Relaxed structures: Fd-3m Ca2Nb2O7(110) on R3c BiAlO3(11-20)

1 cell of Ca2Nb2O7(110) on 2 of BiAlO3(11-20), with [1-10] along [2-201]; the film is strained by +3.8% and +2.8% in the plane and −1.7% along its normal. The learned potential PET-MAD placed the film on the substrate, for up to three pairs of terminations. DFT then relaxed up to 6 Å on each side of the interface, with the rest of the substrate held and the rest of the film rigid, and the same atoms of each slab alone.

The interface (28 Al, 28 Bi, 20 Ca, 20 Nb and 154 O atoms), relaxed in r2SCAN+rVV10:
250
Lattice="0.0728 7.5934 0 -10.7756 0 0 0 0 53.76" pbc="T T F"
O -6.6 2.322 7.44
O -1.212 2.322 7.44
O -6.362 5.783 7.603
O -0.974 5.783 7.603
Bi -5.538 3.905 8.337
Bi -0.15 3.905 8.337
Bi -5.542 0.099 8.514
Bi -0.154 0.099 8.514
O -7.725 0.223 8.503
O -2.337 0.223 8.503
Al -7.655 2.039 8.902
Al -2.267 2.039 8.902
Al -7.65 5.962 8.941
Al -2.262 5.962 8.941
O -7.6 4.07 9.047
O -2.212 4.07 9.047
O -6.21 1.868 9.981
O -0.823 1.868 9.981
O -9.107 6.189 9.96
O -3.719 6.189 9.96
O -8.938 2.037 10.157
O -3.55 2.037 10.157
O -6.343 6.305 10.167
O -0.955 6.305 10.167
O -10.29 4.061 11.168
O -4.903 4.061 11.168
Al -10.466 2.127 11.377
Al -5.079 2.127 11.377
Al -10.407 5.93 11.382
Al -5.02 5.93 11.382
Bi -8.056 0.138 11.471
Bi -2.668 0.138 11.471
Bi -8.051 3.9 11.467
Bi -2.663 3.9 11.467
O -10.279 0.266 11.714
O -4.892 0.266 11.714
O -8.844 5.84 12.589
O -3.456 5.84 12.589
O -6.387 2.368 12.701
O -0.999 2.368 12.701
O -9.074 2.361 12.787
O -3.686 2.361 12.787
O -6.157 5.865 12.896
O -0.769 5.865 12.896
O -7.623 0.262 13.871
O -2.235 0.262 13.871
Bi -10.713 0.044 14.085
Bi -5.325 0.044 14.085
Al -7.752 2.116 14.085
Al -2.364 2.116 14.085
Bi -10.676 3.841 14.085
Bi -5.289 3.841 14.085
Al -7.716 5.913 14.085
Al -2.328 5.913 14.085
O -7.587 4.058 14.299
O -2.199 4.058 14.299
O -6.194 2.068 15.274
O -0.806 2.068 15.274
O -9.063 6.168 15.358
O -3.676 6.168 15.358
O -6.37 6.168 15.488
O -0.982 6.168 15.488
O -8.887 2.068 15.572
O -3.5 2.068 15.572
O -10.28 4.058 16.547
O -4.893 4.058 16.547
Bi -8.019 0.044 16.761
Bi -2.631 0.044 16.761
Al -10.446 2.116 16.761
Al -5.058 2.116 16.761
Bi -7.983 3.841 16.761
Bi -2.595 3.841 16.761
Al -10.41 5.913 16.761
Al -5.022 5.913 16.761
O -10.317 0.262 16.975
O -4.929 0.262 16.975
O -8.851 5.865 17.949
O -3.463 5.865 17.949
O -6.406 2.372 18.034
O -1.018 2.372 18.034
O -9.1 2.372 18.163
O -3.712 2.372 18.163
O -6.157 5.865 18.248
O -0.769 5.865 18.248
O -7.623 0.262 19.222
O -2.235 0.262 19.222
Bi -10.713 0.044 19.436
Bi -5.325 0.044 19.436
Al -7.752 2.116 19.436
Al -2.364 2.116 19.436
Bi -10.676 3.841 19.436
Bi -5.289 3.841 19.436
Al -7.716 5.913 19.436
Al -2.328 5.913 19.436
O -7.587 4.058 19.65
O -2.199 4.058 19.65
O -0.782 2.044 20.578
O -6.164 2.053 20.629
O -9.025 6.072 20.75
O -6.314 6.171 20.841
O -3.652 6.241 20.783
O -0.979 6.168 20.821
O -8.881 2.078 20.889
O -3.459 1.979 21.02
O -10.329 4.044 21.806
O -4.776 4.059 21.799
Bi -8.114 3.937 21.948
Bi -8.123 0.136 22.059
Bi -2.635 0.141 22.14
Al -5.026 2.173 22.118
Bi -2.49 3.994 22.141
Al -10.504 2.113 22.167
Al -10.463 5.925 22.162
Al -5.013 5.896 22.164
O -10.322 0.242 22.257
O -4.954 0.305 22.572
O -1.176 2.332 23.232
O -6.323 2.672 23.309
O -9.126 2.365 23.447
O -8.97 5.829 23.404
O -3.54 5.764 23.44
O -0.864 5.632 23.501
O -6.174 5.651 23.609
O -3.802 2.473 23.778
O -7.553 0.448 24.289
Al -7.644 2.241 24.463
O -2.41 0.272 24.629
Al -7.686 5.548 24.551
Al -2.197 2.135 24.681
Al -2.198 5.999 24.656
Bi -5.211 3.757 24.89
Bi -5.582 0.057 24.977
O -7.759 3.894 25.133
O -2.241 4.064 25.142
Bi -0.079 4.21 25.334
Bi -10.641 0.239 25.422
O -6.226 2.001 25.823
O -0.889 2.016 25.989
O -7.092 6.311 26.029
O -0.978 6.124 26.066
O -9.37 0.227 27.225
O -9.343 4.97 27.307
Nb -8.143 6.308 27.675
Ca -7.738 2.601 27.906
O -6.692 0.271 28.215
O -6.67 4.808 28.217
Ca -10.749 0.721 29.532
O -9.229 2.579 29.516
O -5.909 2.564 29.457
O -1.658 2.595 29.516
Ca -10.731 4.45 29.582
O -4.775 6.346 29.63
O -8.516 6.393 29.571
Nb -5.636 0.598 29.716
Nb -5.579 4.565 29.739
O -0.921 6.396 29.795
O -3.918 1.111 30.639
O -3.946 3.987 30.705
Nb -2.642 2.553 31.027
O -6.785 0.317 31.1
O -6.743 4.826 31.111
Ca -2.645 6.415 31.166
Ca -8.185 2.583 31.505
Nb -8.303 6.36 31.465
O -1.349 1.112 31.732
O -1.33 4.027 31.741
O -9.435 4.904 31.749
O -9.484 0.24 31.75
O -3.314 2.579 33.128
O -4.035 6.343 33.106
Nb -0.16 0.84 33.166
O -10.091 2.562 33.163
O -6.696 2.557 33.204
Ca -5.274 4.387 33.215
Nb -0.232 4.552 33.177
O -7.34 6.383 33.152
O -0.694 6.382 33.179
Ca -5.442 0.62 33.259
O -9.511 0.189 34.525
O -1.399 1.113 34.539
O -1.384 4.019 34.545
O -9.448 4.924 34.513
Ca -8.143 2.611 34.94
Nb -8.225 6.366 34.893
Nb -2.887 2.541 35.017
Ca -2.726 6.399 34.96
O -6.748 4.907 35.348
O -6.807 0.211 35.357
O -4.103 1.117 35.359
O -4.087 3.982 35.37
Ca -0.105 0.694 36.754
Nb -5.636 0.751 36.777
O -9.503 2.561 36.756
O -6.174 2.563 36.76
O -1.979 2.551 36.754
Ca -0.089 4.425 36.771
Nb -5.495 4.644 36.753
O -8.749 6.363 36.757
O -4.682 6.356 36.754
O -1.337 6.368 36.758
O -4.096 1.127 38.133
O -4.087 3.986 38.145
O -6.808 0.223 38.165
O -6.75 4.91 38.159
Nb -2.874 2.569 38.514
Ca -8.151 2.602 38.58
Nb -8.238 6.337 38.637
Ca -2.719 6.407 38.56
O -9.511 0.185 38.99
O -1.397 1.11 38.968
O -1.383 4.008 38.977
O -9.455 4.913 38.979
Ca -5.513 0.629 40.391
Nb -0.144 0.847 40.373
O -10.106 2.559 40.374
O -6.761 2.572 40.378
O -3.398 2.566 40.377
Ca -5.457 4.49 40.374
Nb -0.212 4.548 40.397
O -7.33 6.348 40.374
O -4.079 6.358 40.376
O -0.75 6.359 40.38
O -9.496 0.211 41.76
O -1.373 1.086 41.784
O -1.356 4.008 41.789
O -9.436 4.882 41.769
Ca -8.223 2.578 42.055
Nb -8.298 6.344 42.061
Ca -2.702 6.397 42.312
Nb -2.706 2.536 42.444
O -6.86 0.302 42.504
O -6.802 4.847 42.519
O -4.006 1.11 42.828
O -3.993 3.955 42.846
O -1.018 6.348 43.752
O -4.747 6.351 43.804
Nb -5.66 0.635 43.86
Ca -0.081 0.676 43.928
Ca -0.079 4.398 43.946
Nb -5.563 4.611 43.863
O -9.39 2.543 43.974
O -1.728 2.541 43.972
O -8.68 6.387 43.957
O -6.031 2.55 44.127
O -6.515 0.144 45.428
O -6.463 4.932 45.461
Ca -8.079 2.596 45.64
Nb -8.104 6.342 45.754
O -9.018 0.248 46.328
O -9.006 4.842 46.258

The strained slab of Fd-3m Ca2Nb2O7(110) alone (20 Ca, 20 Nb and 70 O atoms), relaxed in r2SCAN+rVV10:
110
Lattice="0.0728 7.5934 0 -10.7756 0 0 0 0 33.6" pbc="T T F"
O -0.749 0.621 7.106
O -0.586 3.564 7.553
Nb -1.515 2.042 7.903
Ca -1.526 6.006 8.01
O -3.224 3.229 8.164
O -3.078 0.422 8.305
Ca -9.609 3.894 9.649
O -7.886 5.727 9.641
O -3.547 5.675 9.556
O -0.88 1.801 9.679
O -0.227 5.865 9.685
Ca -9.567 0.072 9.8
Nb -3.981 3.789 9.779
Nb -4.031 0.16 9.865
O -4.818 1.9 9.9
O -8.564 1.994 9.896
O -5.625 4.265 10.778
O -5.588 7.092 10.805
O -2.757 3.441 11.103
O -2.798 0.382 11.211
Nb -6.913 5.705 11.158
Ca -6.863 1.967 11.299
Nb -1.259 1.942 11.575
Ca -1.392 5.721 11.605
O -0.121 0.5 11.92
O -0.115 3.394 11.856
O -8.214 4.26 11.872
O -8.196 7.188 11.854
O -5.5 1.935 13.247
O -8.847 1.91 13.313
O -2.204 1.946 13.268
Nb -9.323 3.727 13.305
Ca -4.233 3.855 13.348
O -10.239 5.725 13.286
O -6.23 5.699 13.256
O -2.852 5.708 13.322
Nb -9.39 7.438 13.293
Ca -4.217 0.029 13.366
O -0.111 0.499 14.65
O -0.101 3.357 14.637
O -8.165 4.261 14.67
O -8.15 7.168 14.664
Nb -1.324 1.915 15.018
Ca -6.822 1.883 15.085
Nb -6.662 5.74 15.142
Ca -1.406 5.67 15.065
O -2.814 0.477 15.482
O -2.801 3.374 15.473
O -5.462 4.299 15.495
O -5.445 7.164 15.484
O -8.212 1.913 16.883
O -4.867 1.925 16.878
O -0.799 1.919 16.882
Nb -4.054 3.637 16.878
Ca -9.46 3.856 16.896
O -7.57 5.73 16.879
O -3.375 5.718 16.885
O -0.046 5.72 16.881
Nb -3.912 7.53 16.902
Ca -9.443 7.587 16.879
O -2.813 0.465 18.29
O -2.798 3.371 18.284
O -5.462 4.295 18.27
O -5.452 7.154 18.257
Nb -6.675 5.712 18.638
Ca -6.83 1.874 18.685
Ca -1.398 5.679 18.705
Nb -1.31 1.944 18.762
O -0.111 0.502 19.115
O -0.094 3.368 19.104
O -8.165 4.273 19.102
O -8.152 7.171 19.093
Ca -4.108 0.059 20.516
O -8.799 1.922 20.505
O -5.47 1.923 20.501
O -2.218 1.933 20.499
Nb -9.336 3.733 20.522
Ca -4.092 3.791 20.499
O -10.218 5.722 20.499
O -6.151 5.715 20.502
O -2.788 5.71 20.503
Nb -9.405 7.434 20.498
O -0.125 0.476 21.885
O -0.113 3.399 21.894
O -8.193 4.273 21.914
O -8.176 7.195 21.909
Nb -1.251 1.937 22.186
Ca -1.326 5.703 22.179
Ca -6.847 1.883 22.437
O -2.762 0.386 22.628
O -2.746 3.434 22.644
Nb -6.842 5.745 22.569
O -5.556 4.326 22.971
O -5.543 7.171 22.953
O -8.53 1.933 23.877
O -4.802 1.93 23.929
Nb -3.962 0.052 23.985
Nb -3.985 3.671 23.988
Ca -9.541 0.011 24.052
O -0.869 1.895 24.082
Ca -9.47 3.883 24.071
O -7.821 5.74 24.097
O -0.159 5.738 24.099
O -3.517 5.731 24.252
O -3.107 0.544 25.553
O -3.085 3.349 25.586
Ca -1.469 5.685 25.765
Nb -1.444 1.939 25.879
O -0.543 3.439 26.383
O -0.604 0.44 26.453

The interface (28 Al, 28 Bi, 20 Ca, 20 Nb and 154 O atoms), relaxed in r2SCAN+rVV10:
250
Lattice="0.0728 7.5934 0 -10.7756 0 0 0 0 53.76" pbc="T T F"
O -8.687 2.393 7.283
O -3.3 2.393 7.283
O -9.256 5.845 7.464
O -3.868 5.845 7.464
O -7.458 0.109 8.139
O -2.07 0.109 8.139
Bi -9.886 3.89 8.073
Bi -4.498 3.89 8.073
Bi -10.605 0.002 8.522
Bi -5.217 0.002 8.522
Al -7.76 1.836 8.669
Al -2.372 1.836 8.669
Al -7.878 6.042 8.719
Al -2.491 6.042 8.719
O -7.944 4.226 8.985
O -2.556 4.226 8.985
O -6.248 1.928 9.663
O -0.86 1.928 9.663
O -6.259 6.167 9.787
O -0.872 6.167 9.787
O -8.953 1.906 10.037
O -3.565 1.906 10.037
O -9.077 6.447 9.992
O -3.689 6.447 9.992
O -10.22 4.067 10.981
O -4.832 4.067 10.981
Al -10.52 2.152 11.153
Al -5.133 2.152 11.153
Al -10.436 5.932 11.237
Al -5.048 5.932 11.237
Bi -8.012 3.925 11.286
Bi -2.624 3.925 11.286
Bi -8.094 0.223 11.422
Bi -2.706 0.223 11.422
O -10.375 0.295 11.588
O -4.987 0.295 11.588
O -6.376 2.397 12.529
O -0.988 2.397 12.529
O -8.861 5.855 12.476
O -3.473 5.855 12.476
O -9.05 2.326 12.629
O -3.662 2.326 12.629
O -6.157 5.865 12.755
O -0.769 5.865 12.755
O -7.623 0.262 13.73
O -2.235 0.262 13.73
Bi -10.713 0.044 13.944
Bi -5.325 0.044 13.944
Al -7.752 2.116 13.944
Al -2.364 2.116 13.944
Bi -10.676 3.841 13.944
Bi -5.289 3.841 13.944
Al -7.716 5.913 13.944
Al -2.328 5.913 13.944
O -7.587 4.058 14.158
O -2.199 4.058 14.158
O -6.194 2.068 15.133
O -0.806 2.068 15.133
O -9.063 6.168 15.217
O -3.676 6.168 15.217
O -6.37 6.168 15.347
O -0.982 6.168 15.347
O -8.887 2.068 15.431
O -3.5 2.068 15.431
O -10.28 4.058 16.406
O -4.893 4.058 16.406
Bi -8.019 0.044 16.62
Bi -2.631 0.044 16.62
Al -10.446 2.116 16.62
Al -5.058 2.116 16.62
Bi -7.983 3.841 16.62
Bi -2.595 3.841 16.62
Al -10.41 5.913 16.62
Al -5.022 5.913 16.62
O -10.317 0.262 16.834
O -4.929 0.262 16.834
O -8.851 5.865 17.808
O -3.463 5.865 17.808
O -6.406 2.372 17.893
O -1.018 2.372 17.893
O -9.1 2.372 18.022
O -3.712 2.372 18.022
O -6.157 5.865 18.107
O -0.769 5.865 18.107
O -7.623 0.262 19.081
O -2.235 0.262 19.081
Bi -10.713 0.044 19.295
Bi -5.325 0.044 19.295
Al -7.752 2.116 19.295
Al -2.364 2.116 19.295
Bi -10.676 3.841 19.295
Bi -5.289 3.841 19.295
Al -7.716 5.913 19.295
Al -2.328 5.913 19.295
O -7.587 4.058 19.509
O -2.199 4.058 19.509
O -0.786 2.038 20.406
O -6.185 2.034 20.504
O -8.977 6.087 20.619
O -0.933 6.177 20.632
O -3.623 5.936 20.691
O -6.326 6.192 20.685
O -8.877 2.074 20.779
O -3.518 2.183 20.812
O -10.403 4.067 21.659
Bi -2.685 4.003 21.794
Bi -8.089 0.14 21.865
Bi -8.151 4.008 21.877
O -5.078 4.081 21.932
Al -10.529 2.127 21.981
Al -10.517 5.961 22.037
Bi -2.471 0.174 22.127
O -10.238 0.271 22.063
Al -5.093 2.051 22.052
Al -5.064 6.043 22.059
O -4.831 0.258 22.159
O -1.226 2.027 23.004
O -9.074 5.717 23.192
O -9.27 2.534 23.347
O -1.016 6.108 23.314
O -6.428 2.33 23.424
O -3.826 2.577 23.472
O -3.717 5.598 23.493
O -6.33 5.828 23.524
O -2.67 0.414 24.325
Bi -5.273 4.064 24.322
O -8.032 0.264 24.383
Al -2.308 2.271 24.388
Al -7.9 2.128 24.453
Al -2.212 5.564 24.463
Al -7.872 5.959 24.491
O -1.729 3.909 24.77
O -7.736 4.075 24.921
Bi -10.153 0.27 25.303
Bi -9.981 3.969 25.314
O -9.026 2.04 25.927
O -9.063 6.104 25.943
Bi -3.882 0.17 26.021
O -2.575 6.106 26.124
O -2.584 1.92 26.208
O -0.338 0.583 27.428
O -0.357 3.493 27.492
Nb -1.455 2.045 27.807
Ca -1.722 5.536 28.16
O -3.158 0.356 28.264
O -2.964 3.459 28.421
Ca -9.683 0.017 29.634
O -1.149 1.859 29.722
Ca -9.557 3.891 29.744
O -7.892 5.721 29.679
O -3.626 5.701 29.705
O -0.255 5.727 29.774
Nb -4.035 0.034 29.933
O -4.807 1.909 29.868
Nb -4.019 3.677 29.949
O -8.644 1.917 29.968
O -5.634 7.16 30.842
O -5.651 4.298 30.88
Nb -6.957 5.718 31.217
O -2.85 0.34 31.276
O -2.843 3.443 31.32
Ca -6.932 1.852 31.355
Nb -1.272 1.927 31.618
Ca -1.379 5.711 31.698
O -0.147 0.466 31.925
O -0.132 3.372 31.911
O -8.255 4.275 31.911
O -8.208 7.187 31.913
O -5.535 1.939 33.287
O -2.219 1.881 33.324
O -10.26 5.723 33.341
O -6.256 5.699 33.308
Nb -9.417 7.439 33.335
Ca -4.193 0.073 33.446
O -8.868 1.908 33.355
Nb -9.349 3.724 33.359
Ca -4.29 3.895 33.404
O -2.878 5.726 33.395
O -0.135 0.498 34.699
O -0.125 3.356 34.686
O -8.188 4.261 34.718
O -8.174 7.167 34.713
Ca -6.846 1.882 35.134
Nb -1.348 1.914 35.067
Ca -1.43 5.67 35.114
Nb -6.686 5.739 35.191
O -2.838 0.476 35.531
O -2.825 3.373 35.522
O -5.486 4.298 35.544
O -5.469 7.164 35.533
O -8.236 1.912 36.931
O -4.891 1.925 36.927
O -0.823 1.918 36.931
Nb -4.077 3.636 36.926
Ca -9.483 3.855 36.945
O -7.593 5.729 36.927
O -3.399 5.718 36.934
O -0.07 5.719 36.93
Ca -9.467 7.586 36.928
Nb -3.936 7.529 36.951
O -2.837 0.464 38.338
O -2.822 3.37 38.333
O -5.486 4.295 38.319
O -5.476 7.153 38.306
Ca -6.854 1.873 38.734
Nb -6.699 5.711 38.687
Nb -1.334 1.943 38.811
Ca -1.422 5.678 38.754
O -8.176 7.17 39.142
O -0.135 0.501 39.164
O -0.118 3.367 39.153
O -8.189 4.273 39.151
O -2.242 1.932 40.547
Ca -4.116 3.79 40.548
O -10.242 5.721 40.547
Nb -9.429 7.433 40.547
Ca -4.132 0.058 40.565
O -8.823 1.921 40.554
O -5.494 1.922 40.55
Nb -9.36 3.732 40.571
O -6.175 5.714 40.551
O -2.812 5.709 40.552
O -0.149 0.476 41.934
O -0.136 3.398 41.943
O -8.217 4.272 41.962
O -8.2 7.194 41.958
Nb -1.275 1.936 42.234
Ca -1.35 5.702 42.228
Ca -6.871 1.883 42.486
Nb -6.866 5.745 42.618
O -2.786 0.385 42.677
O -2.77 3.433 42.693
O -5.58 4.325 43.02
O -5.567 7.17 43.002
O -8.554 1.932 43.926
Nb -3.986 0.052 44.034
O -4.826 1.929 43.978
Nb -4.009 3.67 44.037
Ca -9.565 0.01 44.101
O -0.893 1.894 44.131
Ca -9.494 3.882 44.12
O -7.845 5.739 44.146
O -0.183 5.737 44.147
O -3.541 5.731 44.301
O -3.131 0.543 45.601
O -3.109 3.348 45.635
Ca -1.493 5.684 45.813
Nb -1.468 1.938 45.928
O -0.566 3.438 46.432
O -0.627 0.439 46.502

The interface (28 Al, 28 Bi, 20 Ca, 20 Nb and 154 O atoms), relaxed in r2SCAN+rVV10:
250
Lattice="0.0728 7.5934 0 -10.7756 0 0 0 0 51.84" pbc="T T F"
O -6.263 5.861 6.518
O -0.875 5.861 6.518
O -9.549 2.212 6.673
O -4.161 2.212 6.673
Bi -5.444 0.047 7.419
Bi -0.056 0.047 7.419
O -7.594 0.384 7.39
O -2.206 0.384 7.39
Bi -10.579 3.829 7.638
Bi -5.191 3.829 7.638
Al -8.064 2.104 7.712
Al -2.676 2.104 7.712
O -7.77 3.985 7.733
O -2.383 3.985 7.733
Al -7.569 5.832 7.758
Al -2.182 5.832 7.758
O -6.21 2.132 8.752
O -0.822 2.132 8.752
O -9.052 6.189 8.798
O -3.665 6.189 8.798
O -6.391 6.183 9.116
O -1.003 6.183 9.116
O -8.891 2.035 9.299
O -3.503 2.035 9.299
O -10.261 4.073 10.065
O -4.873 4.073 10.065
Bi -8.012 0.033 10.312
Bi -2.624 0.033 10.312
Al -10.481 2.102 10.303
Al -5.094 2.102 10.303
Al -10.412 5.932 10.314
Al -5.024 5.932 10.314
Bi -7.989 3.825 10.383
Bi -2.601 3.825 10.383
O -10.33 0.254 10.562
O -4.942 0.254 10.562
O -8.849 5.852 11.492
O -3.461 5.852 11.492
O -6.426 2.374 11.582
O -1.038 2.374 11.582
O -9.129 2.416 11.779
O -3.741 2.416 11.779
O -6.157 5.865 11.818
O -0.769 5.865 11.818
O -7.623 0.262 12.793
O -2.235 0.262 12.793
Bi -10.713 0.044 13.007
Bi -5.325 0.044 13.007
Al -7.752 2.116 13.007
Al -2.364 2.116 13.007
Bi -10.676 3.841 13.007
Bi -5.289 3.841 13.007
Al -7.716 5.913 13.007
Al -2.328 5.913 13.007
O -7.587 4.058 13.221
O -2.199 4.058 13.221
O -6.194 2.068 14.195
O -0.806 2.068 14.195
O -9.063 6.168 14.28
O -3.676 6.168 14.28
O -6.37 6.168 14.409
O -0.982 6.168 14.409
O -8.887 2.068 14.494
O -3.5 2.068 14.494
O -10.28 4.058 15.469
O -4.893 4.058 15.469
Bi -8.019 0.044 15.682
Bi -2.631 0.044 15.682
Al -10.446 2.116 15.682
Al -5.058 2.116 15.682
Bi -7.983 3.841 15.682
Bi -2.595 3.841 15.682
Al -10.41 5.913 15.682
Al -5.022 5.913 15.682
O -10.317 0.262 15.896
O -4.929 0.262 15.896
O -8.851 5.865 16.871
O -3.463 5.865 16.871
O -6.406 2.372 16.956
O -1.018 2.372 16.956
O -9.1 2.372 17.085
O -3.712 2.372 17.085
O -6.157 5.865 17.169
O -0.769 5.865 17.169
O -7.623 0.262 18.144
O -2.235 0.262 18.144
Bi -10.713 0.044 18.358
Bi -5.325 0.044 18.358
Al -7.752 2.116 18.358
Al -2.364 2.116 18.358
Bi -10.676 3.841 18.358
Bi -5.289 3.841 18.358
Al -7.716 5.913 18.358
Al -2.328 5.913 18.358
O -7.587 4.058 18.572
O -2.199 4.058 18.572
O -6.167 2.034 19.544
O -0.786 2.055 19.498
O -9.073 6.133 19.593
O -3.717 6.267 19.626
O -8.903 2.111 19.83
O -6.36 6.194 19.804
O -1.019 6.168 19.83
O -3.478 1.982 19.919
O -4.833 4.054 20.688
O -10.398 4.067 20.887
Bi -8.061 0.076 20.983
Bi -2.569 0.119 20.979
Al -5.051 2.186 21.037
Bi -8.061 3.869 20.991
Al -10.458 2.099 21.085
Bi -2.496 3.857 21.07
Al -5.026 5.863 21.056
Al -10.428 5.954 21.106
O -10.241 0.257 21.153
O -4.992 0.318 21.533
O -1.185 2.056 22.083
O -8.85 5.844 22.105
O -6.376 2.581 22.211
O -3.502 5.746 22.156
O -9.049 2.33 22.473
O -3.783 2.574 22.579
O -6.172 5.698 22.634
O -0.711 6.24 22.767
O -7.617 0.204 23.53
O -2.796 0.283 23.488
Al -2.261 2.032 23.47
Al -7.55 2.105 23.514
Al -2.371 5.97 23.498
O -1.901 4.134 23.584
Al -7.881 5.758 23.589
Bi -5.197 0.048 23.746
Bi -5.303 3.842 23.852
O -7.534 3.982 24.056
Bi -10.369 7.564 24.117
O -6.003 1.915 24.622
Bi -0.049 3.812 24.565
O -9.228 5.953 24.76
O -1.271 2.032 24.942
O -3.229 5.809 25.05
O -0.878 6.994 25.817
O -0.913 4.361 26.45
Nb -2.161 5.905 26.594
Ca -2.224 2.232 27.029
O -3.524 4.314 27.216
O -3.369 7.489 27.226
O -8.434 2.116 28.528
O -4.149 2.127 28.586
O -0.781 2.085 28.62
Ca -10.149 4.034 28.593
O -1.59 5.958 28.552
Ca -10.08 0.274 28.721
O -5.24 5.959 28.684
Nb -4.506 0.206 28.776
Nb -4.522 4.144 28.79
O -9.076 5.912 28.836
O -6.174 0.701 29.724
O -6.187 3.577 29.686
Nb -7.484 2.127 30.062
O -3.323 4.396 30.14
Ca -7.357 5.88 30.203
O -3.292 7.49 30.155
Nb -1.73 5.943 30.431
Ca -1.933 2.104 30.546
O -0.605 4.475 30.749
O -8.783 0.679 30.765
O -8.755 3.584 30.757
O -0.581 7.383 30.768
O -5.986 5.948 32.136
Nb -9.887 0.134 32.217
O -6.794 2.11 32.151
O -3.412 2.145 32.242
O -0.024 2.138 32.189
Nb -9.955 3.854 32.186
O -9.33 5.911 32.208
O -2.665 5.918 32.168
Ca -4.815 0.305 32.251
Ca -4.639 4.091 32.3
O -0.595 4.508 33.544
O -0.585 7.367 33.532
O -8.722 0.678 33.564
O -8.707 3.584 33.558
Nb -1.808 5.925 33.913
Ca -1.963 2.087 33.959
Nb -7.219 2.157 34.036
Ca -7.306 5.892 33.979
O -6.019 0.715 34.389
O -6.003 3.581 34.379
O -3.298 4.487 34.376
O -3.285 7.384 34.368
Nb -4.611 0.054 35.772
Ca -10.017 0.272 35.79
O -8.127 2.146 35.773
O -3.932 2.135 35.779
O -0.603 2.136 35.775
Nb -4.469 3.946 35.797
Ca -10 4.004 35.773
O -8.696 5.923 35.777
O -5.351 5.935 35.773
O -1.284 5.928 35.776
O -6.019 0.712 37.164
O -6.009 3.57 37.152
O -3.298 4.475 37.184
O -3.283 7.381 37.178
Nb -7.232 2.128 37.533
Ca -1.955 2.096 37.599
Ca -7.314 5.884 37.58
Nb -1.795 5.953 37.656
O -8.723 0.69 37.996
O -8.709 3.587 37.988
O -0.595 4.512 38.009
O -0.578 7.378 37.999
Nb -9.893 0.149 39.417
Ca -4.649 0.207 39.394
O -6.708 2.131 39.396
O -3.345 2.126 39.397
O 0 2.139 39.393
Nb -9.962 3.85 39.392
Ca -4.592 4.069 39.41
O -9.283 5.931 39.399
O -5.954 5.933 39.396
O -2.703 5.943 39.393
O -8.75 0.689 40.808
O -8.733 3.611 40.803
O -0.61 4.486 40.779
O -0.597 7.409 40.788
Ca -1.883 2.12 41.074
Nb -1.735 5.946 41.08
Ca -7.331 5.893 41.331
Nb -7.399 2.162 41.463
O -3.246 4.396 41.523
O -3.231 7.443 41.538
O -6.1 3.587 41.848
O -6.113 0.742 41.865
O -9.015 5.943 42.771
O -5.286 5.94 42.824
Nb -4.543 0.087 42.882
Ca -10.025 4.021 42.947
Nb -4.446 4.062 42.88
Ca -10.027 0.299 42.965
O -8.378 2.157 42.992
O -0.716 2.155 42.993
O -1.353 5.904 42.976
O -4.074 2.148 43.146
O -3.591 4.554 44.447
O -3.57 7.359 44.48
Ca -2.026 2.102 44.659
Nb -1.929 5.948 44.773
O -1.088 4.449 45.347
O -1.027 7.449 45.278
